Relaxed surfaces of SiSe2O6 (P63mc)

Miller indices refer to the conventional cell with roughly a = 5.3 Å, c = 9.4 Å. A slab's termination, or an adsorbate's site, needn't be the most stable one. Unless it was free, the lattice is the bulk crystal's, which may come from another functional.

A (0001) slab (12 O, 4 Se and 2 Si atoms), relaxed in r2SCAN with the first 8 atoms held:
18
Lattice="5.19 0 0 -2.595 4.4946 0 0 0 21.2173" pbc="T T F"
Se 0 0 8.293
O 1.325 0.765 9.092
O 3.865 0.765 9.092
O 2.595 2.965 9.092
O -1.268 2.264 12.125
O 1.268 2.264 12.125
O 0 4.461 12.125
Se 2.595 1.498 12.921
O 2.595 0.032 6.952
O 1.325 2.231 6.952
O 3.865 2.231 6.952
Se 0 2.996 7.751
Si 2.595 1.498 8.022
Si 0 2.996 13.198
Se 0 0 13.471
O 0 1.53 14.268
O -1.27 3.729 14.268
O 1.27 3.729 14.268
